Relaxed point defects in Ba2CaO3 (P-3m1)

Each is one defect in a periodic cell, named by the atoms that it adds and removes. Nearby atoms may have rearranged, and its site needn't be the most stable one. Unless it was free, the lattice is the bulk crystal's, which may come from another functional.

One interstitial O atom (Ba18Ca9O28, charge -2), relaxed in r2SCAN:
55
Lattice="-11.1831 0 0 -5.5916 -9.6849 0 -5.5916 3.2283 9.2813" pbc="T T T"
Ca -13.013 -9.631 0.014
Ca -9.35 -9.629 0.012
Ca -14.84 -6.457 0.009
Ca -7.526 -6.459 0.01
Ca -13.015 -3.288 0.012
Ca -9.35 -3.289 0.014
Ca -11.178 -0.003 0.005
O -14.527 -8.39 1.207
O -7.841 -8.387 1.213
O -11.183 -2.601 1.213
O -11.183 -8.621 1.274
O -13.052 -5.379 1.276
O -9.312 -5.379 1.276
O -5.589 -5.321 1.271
O -7.402 -2.19 1.272
O -3.779 -2.192 1.27
O -11.183 0.001 2.134
Ba -14.9 -4.315 2.949
Ba -7.466 -4.314 2.949
Ba -5.591 -1.061 2.944
Ba -16.775 -7.497 2.966
Ba -13.011 -7.514 3.01
Ba -9.357 -7.513 3.014
Ba -11.183 -4.349 3.014
Ba -13.078 -1.097 2.966
Ba -9.288 -1.097 2.966
O -5.592 -3.23 4.573
O -7.407 0.03 4.649
O -14.859 -6.436 4.651
O -7.504 -6.439 4.652
O -13.044 -3.285 4.653
O -9.325 -3.285 4.652
O -3.771 0.026 4.65
O -11.185 -6.464 4.791
O -11.179 -0.004 5.005
Ba -16.773 -5.385 6.261
Ba -14.906 -2.149 6.263
Ba -7.46 -2.147 6.261
Ba -13.068 1.089 6.342
Ba -9.294 1.092 6.344
Ba -13.046 -5.38 6.366
Ba -9.318 -5.38 6.363
Ba -11.184 -2.178 6.351
Ba -5.59 1.079 6.37
O -18.567 -4.265 7.896
O -14.98 -4.267 7.898
O -16.776 -1.16 7.896
O -9.282 -1.095 7.948
O -11.181 2.193 7.948
O -11.182 -4.332 8.035
O -13.085 -1.098 7.951
O -14.929 2.165 8.033
O -7.432 2.167 8.034
Ca -16.775 -3.226 9.255
Ca -11.181 -0.003 9.266

One interstitial O atom (Ba18Ca9O28), loosely relaxed in r2SCAN:
55
Lattice="-11.1831 0 0 -5.5916 -9.6849 0 -5.5916 3.2283 9.2813" pbc="T T T"
O -3.837 -2.2 1.189
O -14.877 -8.591 1.3
O -11.128 -8.576 1.291
O -7.447 -8.568 1.281
O -9.283 -5.366 1.276
O -5.585 -5.414 1.307
O -12.993 -5.345 1.296
O -11.142 -2.172 1.282
O -7.487 -2.142 1.305
Ba -13.238 -1.195 2.686
Ba -7.437 -4.299 2.944
Ba -16.747 -7.553 2.971
Ba -13.023 -7.518 3.005
Ba -9.277 -7.524 2.988
Ba -14.91 -4.339 2.959
Ba -11.149 -4.281 2.983
Ba -5.628 -1.061 2.957
Ba -9.321 -1.041 2.971
O -11.66 -0.275 4.214
O -18.598 -6.449 4.627
O -14.843 -6.393 4.647
O -11.147 -6.434 4.648
O -13.048 -3.252 4.606
O -9.293 -3.194 4.626
O -5.56 -3.207 4.601
O -3.752 -0.001 4.597
O -7.367 0.036 4.653
O -10.636 0.316 5.036
Ba -16.744 -5.365 6.266
Ba -9.27 -5.353 6.309
Ba -12.981 -5.31 6.294
Ba -14.868 -2.126 6.251
Ba -11.15 -2.091 6.281
Ba -7.427 -2.127 6.266
Ba -12.98 1.082 6.274
Ba -5.489 1.104 6.293
Ba -9.063 1.229 6.568
O -11.118 -4.228 7.943
O -14.81 2.177 7.945
O -18.607 -4.282 7.976
O -14.9 -4.3 7.96
O -16.766 -1.068 7.959
O -13.015 -1.05 7.955
O -9.257 -1.081 7.968
O -11.162 2.212 7.969
O -7.282 2.245 8.061
Ca -22.323 -6.44 9.271
Ca -18.627 -6.428 9.262
Ca -14.958 -6.313 9.269
Ca -20.474 -3.217 9.259
Ca -16.741 -3.21 9.266
Ca -13.006 -3.197 9.271
Ca -18.524 -0.113 9.268
Ca -14.861 0.009 9.274
Ca -11.156 0.02 9.262

One interstitial O atom (Ba18Ca9O28, charge -1, atomic moments summing to 0.9 μB), loosely relaxed in r2SCAN:
55
Lattice="-11.1831 0 0 -5.5916 -9.6849 0 -5.5916 3.2283 9.2813" pbc="T T T"
Ca -13.002 -9.655 0.014
Ca -14.819 -6.488 0.02
Ca -7.461 -6.416 0.004
Ca -12.98 -3.297 0.021
Ca -9.329 -3.291 0.012
Ca -3.77 -0.024 0.007
O -11.135 -8.628 1.28
O -14.557 -8.492 1.262
O -7.764 -8.446 1.259
O -13.036 -5.389 1.294
O -9.283 -5.414 1.286
O -5.597 -5.338 1.284
O -11.12 -2.504 1.258
O -7.457 -2.16 1.28
O -3.77 -2.182 1.283
O -11.534 0.232 1.941
Ba -5.659 -1.071 2.945
Ba -9.483 -0.973 2.88
Ba -13.009 -7.519 3.015
Ba -14.904 -4.306 2.952
Ba -11.177 -4.339 3.014
Ba -7.494 -4.245 2.955
Ba -13.154 -1.143 3.029
Ba -9.361 -7.509 3.056
Ba -16.768 -7.386 3.051
O -16.746 -3.248 4.608
O -9.316 -3.224 4.617
O -7.455 -0.013 4.614
O -14.841 -6.446 4.673
O -7.488 -6.434 4.661
O -13.028 -3.291 4.668
O -3.767 0.002 4.653
O -11.149 -6.475 4.782
O -11.171 -0.015 4.879
Ba -16.765 -5.377 6.303
Ba -9.293 -5.358 6.335
Ba -14.906 -2.162 6.303
Ba -11.16 -2.175 6.333
Ba -7.469 -2.146 6.26
Ba -5.595 1.044 6.328
Ba -13.045 1.074 6.339
Ba -9.292 1.066 6.324
Ba -13.049 -5.377 6.362
O -18.57 -4.274 7.934
O -14.944 -4.29 7.95
O -16.771 -1.149 7.934
O -11.161 -4.336 8.026
O -13.045 -1.11 7.969
O -9.276 -1.101 7.979
O -14.903 2.144 7.977
O -7.422 2.141 8.021
O -11.153 2.162 7.967
Ca -11.138 -6.499 9.145
Ca -16.746 -3.245 9.277
Ca -11.154 -0.025 9.278
